Relaxed structures: Fm-3m CeO2(111) on Fd-3m Si(111)

1 cell of CeO2(111) on 1 of Si(111), with [1-10] along [10-1]; the film is strained by +0.2% and +0.2% in the plane and +0.0% along its normal. The learned potential PET-MAD placed the film on the substrate, for up to three pairs of terminations. DFT then relaxed up to 6 Å on each side of the interface, with the rest of the substrate held and the rest of the film rigid, and the same atoms of each slab alone.

The strained slab of Fm-3m CeO2(111) alone (6 Ce and 12 O atoms), relaxed in r2SCAN+rVV10:
18
Lattice="3.8403 0 0 -1.9202 3.3258 0 0 0 30.24" pbc="T T F"
O -0.006 2.215 6.568
Ce 1.914 1.107 7.327
O 1.914 3.324 8.112
O 1.914 1.107 9.631
Ce 1.914 3.324 10.428
O -0.006 2.216 11.209
O 1.914 3.325 12.773
Ce -0.006 2.217 13.555
O 1.914 1.108 14.338
O -0.006 2.217 15.903
Ce 1.914 1.108 16.686
O 1.914 3.325 17.469
O 1.914 1.108 19.028
Ce 3.832 0.002 19.801
O -0.005 2.218 20.595
O 3.835 0.001 22.112
Ce -0.005 2.216 22.909
O 1.917 1.109 23.66
